Relaxed structures: F-43m InP(110) on P21/c Ba3As14(010)

3 cells of InP(110) on 1 of Ba3As14(010), with [1-1-2] along [100]; the film is strained by −1.2% and −4.6% in the plane and +2.5% along its normal. The learned potential PET-MAD placed the film on the substrate, for up to three pairs of terminations. DFT then relaxed up to 6 Å on each side of the interface, with the rest of the substrate held and the rest of the film rigid, and the same atoms of each slab alone.

The interface (56 As, 12 Ba, 33 In and 33 P atoms), relaxed in r2SCAN+rVV10:
134
Lattice="6.8782 0 0 -0.0321 10.0673 0 0 0 64.8" pbc="T T F"
As 1.077 8.619 6.809
As 2.746 7.128 7.756
As 1.454 5.113 8.188
As 6.264 8.39 8.432
Ba 1.793 0.874 8.965
As 6.52 6.113 9.354
As 2.905 8.13 10.003
As 6.079 1.896 10.704
As 0.6 8.009 10.656
Ba 3.466 5.042 10.83
As 3.862 1.777 11.546
As 0.4 3.762 11.83
As 0.667 1.395 12.683
Ba 4.742 8.783 12.864
As 5.676 4.774 13.282
As 4.279 2.815 13.719
As 2.549 6.353 13.764
As 6.004 1.319 14.533
As 0.823 7.849 14.578
As 2.221 9.808 15.015
Ba 1.319 3.749 15.433
As 4.092 6.428 15.615
As 3.797 8.79 16.49
As 0.427 6.801 16.752
As 4.18 3.163 17.519
Ba 0 0 17.569
As 2.666 6.904 17.618
As 6.419 3.266 18.386
As 3.049 1.278 18.647
As 2.754 3.639 19.523
Ba 5.527 6.318 19.705
As 4.625 0.26 20.122
As 6.023 2.218 20.56
As 0.842 8.748 20.604
As 4.297 3.714 21.374
As 2.567 7.252 21.419
As 1.17 5.293 21.856
Ba 2.104 1.285 22.273
As 6.177 8.673 22.455
As 6.472 6.311 23.331
As 2.964 8.3 23.592
As 6.121 1.871 24.36
Ba 3.423 5.034 24.409
As 0.725 8.197 24.459
As 3.882 1.768 25.227
As 0.374 3.756 25.488
As 0.669 1.394 26.363
Ba 4.742 8.783 26.545
As 5.676 4.774 26.963
As 4.279 2.815 27.4
As 2.549 6.353 27.445
As 6.004 1.319 28.215
As 0.823 7.849 28.259
As 2.221 9.808 28.696
Ba 1.276 3.818 29.162
As 4.104 6.401 29.272
As 3.813 8.741 30.152
As 0.447 6.869 30.465
Ba 6.86 0.104 31.187
As 3.855 2.625 31.189
As 2.696 6.863 31.303
As 6.06 3.297 31.986
As 3.041 0.79 32.668
As 2.357 3.102 33.115
Ba 5.569 6.555 33.413
As 4.933 0.141 34.001
As 5.89 2.364 34.223
As 4.037 3.909 34.647
In 2.433 6.563 35.87
P 0.933 9.931 36.091
P 5.12 6.779 36.338
In 0.826 2.287 36.577
P 2.804 3.853 36.577
In 5.438 9.233 36.639
P 6.466 3.521 38.434
In 6.312 6.082 38.443
P 1.81 6.859 38.432
P 4.133 0.209 38.5
In 4.103 2.73 38.515
In 1.747 9.35 38.464
P 0.716 0.184 40.596
In 0.624 2.696 40.617
P 2.981 3.554 40.623
In 2.881 6.081 40.578
P 5.253 6.878 40.615
In 5.202 9.404 40.627
P 4.137 0.184 42.743
In 4.064 2.704 42.743
P 6.419 3.54 42.743
In 6.346 6.059 42.743
P 1.823 6.896 42.743
In 1.75 9.415 42.743
P 0.698 0.184 44.876
In 0.625 2.704 44.877
P 2.98 3.54 44.876
In 2.907 6.059 44.877
P 5.262 6.896 44.876
In 5.189 9.415 44.877
P 4.137 0.184 47.01
In 4.064 2.704 47.01
P 6.419 3.54 47.01
In 6.346 6.059 47.01
P 1.823 6.896 47.01
In 1.75 9.415 47.01
P 0.698 0.184 49.143
In 0.625 2.704 49.144
P 2.98 3.54 49.143
In 2.907 6.059 49.144
P 5.262 6.896 49.143
In 5.189 9.415 49.144
P 4.137 0.184 51.277
In 4.064 2.704 51.277
P 6.419 3.54 51.277
In 6.346 6.059 51.277
P 1.823 6.896 51.277
In 1.75 9.415 51.277
P 0.72 0.164 53.432
In 0.639 2.685 53.374
P 3.002 3.52 53.432
In 2.921 6.041 53.374
P 5.284 6.876 53.432
In 5.204 9.396 53.374
P 4.142 0.183 55.504
P 6.424 3.539 55.504
P 1.828 6.895 55.504
In 4.069 2.705 55.623
In 6.351 6.061 55.623
In 1.755 9.417 55.623
In 0.957 2.449 57.249
In 3.239 5.805 57.249
In 5.521 9.161 57.249
P 0.86 0.057 57.92
P 3.142 3.413 57.92
P 5.424 6.769 57.92

The strained slab of F-43m InP(110) alone (33 In and 33 P atoms), relaxed in r2SCAN+rVV10:
66
Lattice="6.8782 0 0 -0.0321 10.0673 0 0 0 35.84" pbc="T T F"
P 0.904 0.083 6.997
P 3.186 3.438 6.997
P 5.468 6.794 6.997
In 0.993 2.48 7.667
In 3.275 5.835 7.667
In 5.557 9.191 7.667
In 4.094 2.738 9.29
In 6.376 6.094 9.29
In 1.779 9.45 9.29
P 4.176 0.213 9.422
P 6.458 3.569 9.422
P 1.862 6.925 9.422
P 0.76 0.19 11.49
P 3.042 3.546 11.49
P 5.324 6.902 11.49
In 0.675 2.713 11.55
In 2.957 6.069 11.55
In 5.239 9.425 11.55
P 4.172 0.213 13.652
In 4.099 2.732 13.652
P 6.455 3.568 13.652
In 6.382 6.088 13.652
P 1.858 6.924 13.652
In 1.785 9.444 13.652
P 0.733 0.213 15.786
In 0.66 2.732 15.786
P 3.015 3.568 15.786
In 2.942 6.088 15.786
P 5.297 6.924 15.786
In 5.225 9.444 15.786
P 4.172 0.213 17.919
In 4.099 2.732 17.919
P 6.455 3.568 17.919
In 6.382 6.088 17.919
P 1.858 6.924 17.919
In 1.785 9.444 17.919
P 0.733 0.213 20.052
In 0.66 2.732 20.053
P 3.015 3.568 20.052
In 2.942 6.088 20.053
P 5.297 6.924 20.052
In 5.225 9.444 20.053
P 4.172 0.213 22.186
In 4.099 2.732 22.186
P 6.455 3.568 22.186
In 6.382 6.088 22.186
P 1.858 6.924 22.186
In 1.785 9.444 22.186
P 0.756 0.193 24.341
In 0.675 2.713 24.283
P 3.038 3.548 24.341
In 2.957 6.069 24.283
P 5.32 6.904 24.341
In 5.239 9.425 24.283
P 4.178 0.212 26.413
P 6.46 3.567 26.413
P 1.864 6.923 26.413
In 4.104 2.734 26.532
In 6.386 6.09 26.532
In 1.79 9.445 26.532
In 0.992 2.478 28.158
In 3.274 5.833 28.158
In 5.556 9.189 28.158
P 0.895 0.086 28.829
P 3.177 3.441 28.829
P 5.459 6.797 28.829
